Relaxed structures from a DFT study of the aqueous equilibrium [WO2(OH)2(H2O)2] + C2H5NO2 ⇌ [WO2(C2H4NO2)(OH)(H2O)] + 2 H2O; ligand, in any protonation state: acetohydroxamate

They can include metastable forms and fragments. Learned potentials proposed many of the starting structures.

A dissolved species (2 C, 7 H, 1 N, 6 O and 1 W atoms, singlet), relaxed in B3LYP-D4 in a continuum of water:
17
pbc="F F F"
W 1.721 -0.121 -0.722
C -2.456 -0.976 0.49
C -1.171 -0.502 -0.088
O -0.034 -0.905 0.332
N -1.146 0.368 -1.076
O 0.068 0.767 -1.533
H -3.318 -0.511 -0.005
H -2.51 -2.07 0.383
H -2.469 -0.738 1.565
O 1.883 -1.501 -1.76
O 2.737 -0.796 0.758
O 1.321 1.55 0.942
O 2.717 1.106 -1.452
H -1.96 0.804 -1.512
H 0.661 1.322 1.618
H 2.931 -0.194 1.494
H 1.025 2.396 0.567

A dissolved species (2 C, 5 H, 1 N, 5 O and 1 W atoms, singlet), relaxed in B3LYP-D4 in a continuum of water:
14
pbc="F F F"
W 0.709 1.635 -0.787
C -0.025 -1.977 1.568
C -0.081 -0.812 0.652
O 0.876 0.043 0.564
N -1.106 -0.579 -0.13
O -1.031 0.521 -0.922
H -0.938 -2.582 1.496
H 0.104 -1.614 2.599
H 0.852 -2.59 1.309
O -0.204 2.726 -2.049
O 1.078 2.819 0.423
O 2.169 1.193 -1.612
H -1.958 -1.139 -0.194
H -0.445 2.358 -2.917

A dissolved species (2 C, 7 H, 1 N, 6 O and 1 W atoms, singlet), relaxed in B3LYP-D4 in a continuum of water:
17
pbc="F F F"
W 1.651 -0.146 -0.752
C -2.552 -0.865 0.437
C -1.251 -0.43 -0.137
O -0.128 -0.854 0.299
N -1.196 0.425 -1.137
O 0.032 0.787 -1.585
H -3.398 -0.387 -0.072
H -2.631 -1.959 0.343
H -2.569 -0.613 1.508
O 1.786 -1.51 -1.813
O 2.645 -0.899 0.71
O 1.215 1.527 0.895
O 2.694 1.066 -1.442
H -1.995 0.876 -1.584
H 1.967 2.11 1.09
H 2.837 -0.343 1.482
H 0.891 1.216 1.757

A dissolved species (2 C, 7 H, 1 N, 6 O and 1 W atoms, singlet), relaxed in B3LYP-D4 in a continuum of water:
17
pbc="F F F"
W 1.746 -0.042 -0.721
C -2.433 -0.864 0.517
C -1.145 -0.404 -0.065
O -0.013 -0.83 0.341
N -1.117 0.478 -1.044
O 0.098 0.866 -1.508
H -2.504 -1.956 0.402
H -2.436 -0.634 1.594
H -3.292 -0.383 0.032
O 1.855 -1.402 -1.792
O 2.74 -0.688 0.785
O 1.343 1.647 0.938
O 2.8 1.158 -1.412
H -1.929 0.929 -1.467
H 0.862 1.329 1.721
H 2.598 -1.607 1.065
H 0.827 2.403 0.612

A dissolved species with 12 outer waters (2 C, 31 H, 1 N, 18 O and 1 W atoms, singlet), relaxed in B3LYP-D4 in a continuum of water:
53
pbc="F F F"
W 1.674 -0.693 0.114
C -2.692 -1.126 0.835
C -1.311 -0.841 0.364
O -0.274 -1.225 1.016
N -1.1 -0.163 -0.738
O 0.192 0.054 -1.103
H -3.444 -0.756 0.127
H -2.806 -2.211 0.97
H -2.835 -0.645 1.814
O 1.814 -2.238 -0.693
O 2.43 -1.199 1.76
O 1.122 1.163 1.296
O 2.865 0.314 -0.682
H -1.824 0.134 -1.428
H 0.53 1.075 2.078
H 2.511 -0.62 2.585
H 0.973 2.044 0.862
O -0.248 0.434 3.523
H -1.043 0.842 3.899
H -0.551 -0.383 3.091
O 3.941 2.445 3.024
H 3.672 3.287 3.42
H 3.85 2.582 2.045
O 2.585 0.25 3.937
H 1.633 0.454 4.014
H 3.017 1.09 3.636
O -1.944 2.94 -3.577
H -2.481 3.589 -3.098
H -2.337 2.063 -3.349
O -1.819 -4.487 -0.561
H -2.691 -4.079 -0.453
H -1.352 -4.317 0.295
O -1.296 -1.408 -4.145
H -0.923 -2.06 -3.493
H -1.69 -1.945 -4.849
O -0.378 -3.925 1.721
H -0.314 -2.952 1.614
H -0.866 -4.055 2.548
O 0.522 2.515 -2.389
H -0.347 2.716 -2.814
H 0.418 1.61 -2.026
O -0.223 -3.177 -2.4
H 0.506 -2.831 -1.843
H -0.834 -3.619 -1.763
O 0.99 3.53 0.037
H 0.747 3.281 -0.898
H 0.385 4.237 0.306
O -2.768 0.421 -2.866
H -3.704 0.175 -2.822
H -2.319 -0.284 -3.412
O 3.698 2.811 0.303
H 3.503 1.919 -0.06
H 2.833 3.265 0.229

A dissolved species with 12 outer waters (2 C, 31 H, 1 N, 18 O and 1 W atoms, singlet), relaxed in B3LYP-D4 in a continuum of water:
53
pbc="F F F"
W 0.937 0.493 -1.149
C -3.265 -0.677 -0.353
C -1.973 -0.076 -0.778
O -0.871 -0.728 -0.753
N -1.912 1.172 -1.183
O -0.688 1.665 -1.5
H -4.099 0.022 -0.496
H -3.442 -1.594 -0.934
H -3.192 -0.957 0.709
O 1.125 -0.191 -2.744
O 1.906 -0.82 -0.194
O 0.329 1.124 0.948
O 1.986 1.902 -1.164
H -2.651 1.895 -1.069
H 0.197 0.51 1.714
H 2.27 -0.666 0.733
H -0.202 1.947 1.089
O -0.27 -4.252 -2.337
H 0.361 -4.005 -1.613
H -1.1 -4.455 -1.88
O 3.414 2.207 1.34
H 2.928 2.169 0.49
H 2.987 2.923 1.834
O -3.017 -0.881 -4.078
H -2.136 -1.324 -3.994
H -3.495 -1.131 -3.274
O -0.968 3.51 1.099
H -0.26 3.957 0.563
H -0.966 3.956 1.96
O 4.938 -1.89 3.216
H 4.201 -1.319 2.896
H 5.103 -1.591 4.123
O -0.675 -2.611 1.32
H -1.521 -3.058 1.472
H -0.825 -2.016 0.552
O -0.542 -2.046 -3.979
H 0.06 -1.389 -3.569
H -0.476 -2.838 -3.393
O -3.262 3.485 -0.467
H -4.062 3.42 0.077
H -2.52 3.594 0.176
O 0.216 -0.647 2.974
H -0.335 -0.489 3.755
H -0.168 -1.434 2.51
O 2.871 -0.349 2.21
H 3.059 0.609 2.049
H 2.021 -0.391 2.698
O 1.003 4.438 -0.51
H 1.709 4.937 -0.074
H 1.414 3.581 -0.76
O 1.425 -3.569 -0.279
H 1.705 -2.633 -0.387
H 0.728 -3.49 0.406
